Relaxed surfaces of Zr8CN2 (C2/m)

Miller indices refer to the conventional cell with roughly a = 10.4 Å, b = 7.7 Å, c = 5.0 Å, beta = 90.9°. A slab's termination, or an adsorbate's site, needn't be the most stable one. Unless it was free, the lattice is the bulk crystal's, which may come from another functional.

A (001) slab (2 C, 4 N and 16 Zr atoms), relaxed in r2SCAN with the first 11 atoms held:
22
Lattice="6.4653 0 0 -1.8842 6.1846 0 0 0 22.5068" pbc="T T F"
Zr 5.025 1.067 6.2
N 3.239 2.39 6.33
Zr 1.877 0.646 6.374
Zr 4.51 4.201 6.374
Zr 1.453 3.713 6.589
C -1.856 6.163 7.423
Zr 0.128 1.909 8.68
Zr 2.792 5.506 8.68
Zr 3.27 2.367 8.817
N 1.404 3.749 8.846
Zr -0.38 5.071 8.816
Zr 5.089 0.989 11.188
N 3.314 2.327 11.162
Zr 1.454 3.719 11.191
Zr 1.918 0.574 11.317
Zr 4.601 4.158 11.333
C -1.773 6.1 12.582
Zr 3.262 2.356 13.415
Zr 0.201 1.887 13.62
Zr 2.856 5.424 13.64
N 1.482 3.687 13.677
Zr -0.294 5.028 13.808

A (001) slab with F added as an adsorbate (2 C, 1 F, 4 N and 16 Zr atoms), relaxed in r2SCAN with the first 11 atoms held:
23
Lattice="6.4653 0 0 -1.8842 6.1846 0 0 0 22.5068" pbc="T T F"
Zr 5.025 1.067 6.2
N 3.239 2.39 6.33
Zr 1.877 0.646 6.374
Zr 4.51 4.201 6.374
Zr 1.453 3.713 6.589
C -1.856 6.163 7.423
Zr 0.128 1.909 8.68
Zr 2.792 5.506 8.68
Zr 3.27 2.367 8.817
N 1.404 3.749 8.846
Zr -0.38 5.071 8.816
Zr 5.104 1.016 11.171
N 3.32 2.332 11.187
Zr 1.46 3.704 11.192
Zr 1.937 0.574 11.344
Zr 4.592 4.17 11.339
C -1.792 6.116 12.591
Zr 3.318 2.333 13.471
N 1.519 3.662 13.641
Zr 0.19 1.895 13.655
Zr -0.284 4.994 13.739
Zr 2.816 5.452 13.65
F 4.806 1.227 14.793

A (001) slab with F added as an adsorbate (2 C, 1 F, 4 N and 16 Zr atoms), relaxed in r2SCAN with the first 11 atoms held:
23
Lattice="6.4653 0 0 -1.8842 6.1846 0 0 0 22.5068" pbc="T T F"
Zr 5.025 1.067 6.2
N 3.239 2.39 6.33
Zr 1.877 0.646 6.374
Zr 4.51 4.201 6.374
Zr 1.453 3.713 6.589
C -1.856 6.163 7.423
Zr 0.128 1.909 8.68
Zr 2.792 5.506 8.68
Zr 3.27 2.367 8.817
N 1.404 3.749 8.846
Zr -0.38 5.071 8.816
Zr 5.109 0.993 11.213
N 3.309 2.334 11.172
Zr 1.453 3.716 11.188
Zr 1.924 0.559 11.335
Zr 4.609 4.171 11.34
C -1.771 6.097 12.484
Zr 3.262 2.367 13.392
Zr 0.248 1.824 13.72
N 1.466 3.7 13.66
Zr 2.912 5.412 13.725
Zr -0.301 5.014 13.86
F 6.45 0.014 15.09

A (001) slab with H added as an adsorbate (2 C, 1 H, 4 N and 16 Zr atoms), relaxed in r2SCAN with the first 11 atoms held:
23
Lattice="6.4653 0 0 -1.8842 6.1846 0 0 0 22.5068" pbc="T T F"
Zr 5.025 1.067 6.2
N 3.239 2.39 6.33
Zr 1.877 0.646 6.374
Zr 4.51 4.201 6.374
Zr 1.453 3.713 6.589
C -1.856 6.163 7.423
Zr 0.128 1.909 8.68
Zr 2.792 5.506 8.68
Zr 3.27 2.367 8.817
N 1.404 3.749 8.846
Zr -0.38 5.071 8.816
Zr 5.104 1.011 11.178
N 3.315 2.334 11.184
Zr 1.459 3.707 11.19
Zr 1.936 0.569 11.343
Zr 4.6 4.169 11.342
C -1.783 6.11 12.59
Zr 3.326 2.326 13.46
Zr 0.175 1.906 13.633
Zr 2.807 5.463 13.633
N 1.5 3.678 13.65
Zr -0.301 5.011 13.785
H 4.851 1.197 14.542

A (001) slab with H added as an adsorbate (2 C, 1 H, 4 N and 16 Zr atoms), relaxed in r2SCAN with the first 11 atoms held:
23
Lattice="6.4653 0 0 -1.8842 6.1846 0 0 0 22.5068" pbc="T T F"
Zr 5.025 1.067 6.2
N 3.239 2.39 6.33
Zr 1.877 0.646 6.374
Zr 4.51 4.201 6.374
Zr 1.453 3.713 6.589
C -1.856 6.163 7.423
Zr 0.128 1.909 8.68
Zr 2.792 5.506 8.68
Zr 3.27 2.367 8.817
N 1.404 3.749 8.846
Zr -0.38 5.071 8.816
Zr 5.116 1.009 11.205
N 3.312 2.338 11.176
Zr 1.454 3.71 11.188
Zr 1.933 0.567 11.329
Zr 4.601 4.176 11.325
C -1.766 6.098 12.496
Zr 3.262 2.376 13.408
Zr 0.241 1.815 13.704
N 1.463 3.706 13.681
Zr 2.908 5.428 13.699
Zr -0.336 5.031 13.857
H 6.431 0.021 14.959
